Relaxed surfaces of GaTmTe2 (R-3m)

Miller indices refer to the conventional cell with roughly a = 4.3 Å, c = 22.7 Å. A slab's termination, or an adsorbate's site, needn't be the most stable one. Unless it was free, the lattice is the bulk crystal's, which may come from another functional.

A (10-14) slab (5 Ga, 10 Te and 5 Tm atoms), relaxed in r2SCAN+rVV10:
20
Lattice="4.2922 0 0 0 8.9851 0 0 0 27.8234" pbc="T T F"
Te 0 5.213 7.62
Te 0 0.404 7.718
Ga 2.146 2.863 7.737
Tm 2.146 7.277 7.949
Ga 0 4.965 10.645
Tm 0 0.461 10.763
Te 2.146 2.599 10.821
Te 2.146 7.258 10.845
Te 0 0.304 13.794
Tm 2.146 2.442 13.912
Ga 2.146 6.935 13.912
Te 0 4.58 14.03
Te 2.146 2.285 17.003
Te 2.146 6.612 16.978
Tm 0 4.424 17.061
Ga 0 8.905 17.179
Tm 2.146 6.593 19.875
Ga 2.146 2.021 20.086
Te 0 4.48 20.105
Te 0 8.656 20.203

A (0001) slab (4 Ga, 8 Te and 4 Tm atoms), relaxed in r2SCAN+rVV10:
16
Lattice="4.2922 0 0 0 7.4343 0 0 0 30.2891" pbc="T T F"
Ga 0 0.083 7.981
Te 0 2.489 9.639
Te 2.146 6.193 9.616
Tm 2.146 1.251 11.362
Tm 0 4.939 11.414
Te 0 7.423 13.149
Te 2.146 3.725 13.164
Ga 2.146 6.213 15.1
Ga 0 2.461 15.189
Te 2.146 1.25 17.14
Te 0 4.949 17.125
Tm 2.146 3.735 18.875
Tm 0 7.422 18.927
Te 0 2.48 20.673
Te 2.146 6.185 20.65
Ga 2.146 1.156 22.308

A (10-17) slab (12 Ga, 24 Te and 12 Tm atoms), relaxed in r2SCAN+rVV10:
48
Lattice="8.5844 0 0 -2.1461 11.4628 0 0 0 29.882" pbc="T T F"
Ga 6.436 11.173 7.875
Te 4.31 9.147 8.337
Te -0.016 9.157 8.339
Tm 2.141 7.173 9.107
Tm 6.445 7.181 9.125
Te 0.012 5.096 9.319
Te 4.282 5.098 9.331
Ga 2.18 2.947 10.086
Ga 6.4 2.916 10.123
Te -0.001 0.578 10.76
Te 4.293 0.589 10.764
Tm 0.017 10.003 11.282
Tm 4.275 10 11.278
Te 2.145 7.885 11.908
Te 6.439 7.904 11.926
Ga -0.005 5.617 12.348
Ga 4.298 5.625 12.365
Te 2.139 3.38 13.173
Te 6.446 3.379 13.179
Tm -0.002 1.278 13.742
Tm 4.295 1.278 13.694
Te -0.001 10.665 14.238
Te 4.293 10.663 14.238
Ga 2.141 8.426 14.946
Ga 6.443 8.449 14.936
Te 0.001 6.211 15.644
Te 4.291 6.213 15.644
Tm 2.149 4.135 16.14
Tm 6.435 4.135 16.188
Te 0.007 2.033 16.709
Te 4.285 2.034 16.703
Ga 0.005 11.258 17.534
Ga 4.286 11.251 17.517
Te 2.145 8.972 17.956
Te 6.439 8.991 17.974
Tm -0.017 6.872 18.6
Tm 4.309 6.875 18.604
Te 2.147 4.835 19.122
Te 6.438 4.824 19.118
Ga -0.034 2.466 19.796
Ga 4.33 2.496 19.759
Te 2.134 0.317 20.563
Te 6.449 0.315 20.551
Tm 2.14 9.694 20.757
Tm 6.443 9.702 20.775
Te 0.016 7.719 21.543
Te 4.275 7.728 21.545
Ga 2.149 5.703 22.007

A (20-25) slab (14 Ga, 28 Te and 14 Tm atoms), relaxed in r2SCAN+rVV10:
56
Lattice="8.5844 0 0 -2.1461 16.2189 0 0 0 27.3236" pbc="T T F"
Ga 0 0.421 7.582
Te 2.126 2.403 7.94
Te 6.458 2.403 7.941
Tm 0 4.32 8.746
Tm 4.292 4.32 8.748
Te 2.161 6.445 8.957
Te 6.423 6.444 8.956
Ga -0.002 8.843 9.419
Ga 4.294 8.802 9.423
Te 2.144 11.199 9.68
Te 6.44 11.207 9.687
Tm 0.008 13.143 10.444
Tm 4.284 13.142 10.442
Te 6.437 15.291 10.613
Te 2.147 15.264 10.667
Ga 2.168 1.469 10.831
Ga 6.416 1.469 10.831
Te 0 3.688 11.582
Te 4.292 3.693 11.577
Tm 2.142 5.837 11.927
Tm 6.442 5.839 11.928
Te 0 7.941 12.386
Te 4.292 7.937 12.392
Ga 2.148 10.336 12.597
Ga 6.437 10.339 12.593
Te -0.008 12.528 13.29
Te 4.301 12.529 13.288
Tm 2.146 14.64 13.649
Tm 6.439 14.658 13.675
Te 2.154 0.551 14.034
Te 6.43 0.551 14.035
Ga -0.001 2.743 14.726
Ga 4.294 2.74 14.73
Te 2.146 5.138 14.938
Te 6.439 5.142 14.931
Tm 0.004 7.242 15.396
Tm 4.289 7.24 15.396
Te 2.146 9.391 15.742
Te 6.438 9.386 15.746
Ga -0.022 11.61 16.493
Ga 4.314 11.61 16.492
Te 2.147 14.006 16.711
Te 6.437 14.034 16.657
Tm -0.008 16.155 16.88
Tm 4.3 16.156 16.881
Te 0.002 1.88 17.643
Te 4.29 1.872 17.636
Ga 2.149 4.236 17.904
Ga 6.437 4.277 17.9
Te -0.015 6.634 18.366
Te 4.307 6.635 18.368
Tm 2.146 8.759 18.577
Tm 6.439 8.759 18.576
Te 0.02 10.676 19.384
Te 4.272 10.676 19.383
Ga 2.146 12.658 19.742

A (10-11) slab (8 Ga, 16 Te and 8 Tm atoms), relaxed in r2SCAN+rVV10:
32
Lattice="7.8936 0 0 2.3339 8.2611 0 0 0 29.9695" pbc="T T F"
Ga 2.774 8.152 7.66
Te 2.785 1.424 8.501
Te 3.943 5.595 8.496
Tm 5.02 3.056 9.66
Tm 6.175 7.163 9.663
Te 6.414 0.432 10.319
Te 7.545 4.545 10.351
Ga 1.263 1.898 11.113
Ga 2.423 5.982 11.116
Te 3.826 3.374 12.28
Te 4.988 7.516 12.291
Tm 6.343 4.903 13.149
Tm 5.171 0.764 13.168
Te 7.575 2.318 14.115
Te 8.746 6.451 14.113
Ga 2.328 3.8 14.987
Ga 3.506 7.932 14.982
Te 3.82 1.153 15.854
Te 4.982 5.281 15.857
Tm 6.223 2.707 16.802
Tm 7.385 6.829 16.821
Te 7.569 0.098 17.689
Te 8.74 4.216 17.678
Ga 2.238 1.573 18.856
Ga 3.412 5.75 18.853
Te 6.184 7.187 19.618
Te 4.98 3.039 19.651
Tm 6.374 0.415 20.31
Tm 7.554 4.569 20.307
Te 0.716 2.047 21.468
Te 1.892 6.137 21.474
Ga 3.061 3.58 22.31

A (01-12) slab (4 Ga, 8 Te and 4 Tm atoms), relaxed in r2SCAN+rVV10:
16
Lattice="4.2922 0 0 0 7.8936 0 0 0 29.3479" pbc="T T F"
Te 0 0.781 7.666
Ga 0 6.184 9.016
Tm 2.146 1.558 9.519
Te 2.146 6.99 11.13
Te 0 2.946 11.192
Tm 0 0.466 12.911
Ga 2.146 4.301 12.92
Te 2.146 1.7 14.64
Te 0 5.918 14.708
Ga 0 3.318 16.428
Tm 2.146 7.153 16.437
Te 0 0.629 18.218
Te 2.146 4.672 18.156
Tm 0 6.061 19.829
Ga 2.146 1.434 20.332
Te 2.146 6.838 21.682

A (21-34) slab (8 Ga, 16 Te and 8 Tm atoms), relaxed in r2SCAN+rVV10:
32
Lattice="7.8936 0 0 2.3339 11.1137 0 0 0 24.8945" pbc="T T F"
Te 2.792 7.633 7.529
Te 5.061 2.355 7.622
Ga 9.233 10.493 7.67
Tm 4.04 5.038 8.087
Te 1.455 0.429 8.942
Ga 7.522 3.262 8.965
Te 6.446 6.176 9.16
Tm 4.941 8.824 9.214
Ga 9.249 7.214 10.183
Tm 3.918 1.654 10.302
Te 7.536 10.017 10.288
Te 2.637 4.421 10.517
Ga 0.138 0.026 11.595
Te 6.383 2.782 11.78
Tm 5.114 5.532 11.849
Te 3.777 8.294 11.825
Tm 6.281 9.481 13.045
Te 2.678 1.117 13.115
Te 7.617 6.719 13.069
Ga 1.029 3.873 13.3
Te 8.757 10.591 14.377
Tm 5.142 2.245 14.593
Te 3.859 4.995 14.606
Ga 2.146 7.798 14.711
Tm 6.453 6.189 15.68
Te 4.949 8.837 15.734
Ga 1.538 0.637 15.93
Te 7.606 3.47 15.953
Tm 7.354 9.975 16.807
Ga 2.161 4.52 17.224
Te 3.999 1.544 17.273
Te 8.603 7.38 17.365

A (12-38) slab (9 Ga, 18 Te and 9 Tm atoms), relaxed in r2SCAN+rVV10:
36
Lattice="8.9851 0 0 -4.1008 10.5899 0 0 0 27.7685" pbc="T T F"
Te 5.691 5.568 7.696
Ga 3.423 3.987 8.668
Te 3.352 9.061 8.882
Tm 7.27 3.76 9.291
Te 0.51 2.016 10.032
Ga 1.221 7.566 9.962
Te 5.155 2.04 10.202
Tm 5.164 7.157 10.163
Tm 7.438 0.19 11.282
Ga 2.746 0.349 11.364
Te 3.054 5.533 11.39
Te -1.58 5.538 11.518
Ga 0.691 3.681 12.487
Te 5.409 9.004 12.569
Te 1.113 9.102 12.611
Tm 5.243 3.783 12.723
Te 3.106 2.044 13.884
Te 7.446 2.043 13.885
Ga -1.267 7.338 13.884
Tm 3.226 7.338 13.884
Tm 5.309 0.303 15.046
Te 5.338 5.574 15.157
Te 1.042 5.672 15.2
Ga 0.876 0.405 15.281
Te -0.954 9.138 16.25
Ga -1.179 3.737 16.405
Te 3.398 9.143 16.379
Tm 3.114 3.896 16.486
Te 5.397 2.046 17.566
Tm 1.287 7.519 17.606
Te 1.057 2.07 17.736
Ga 5.23 7.11 17.806
Tm 3.282 0.326 18.477
Te 3.099 5.615 18.886
Ga 7.129 0.099 19.1
Te 0.761 9.108 20.072
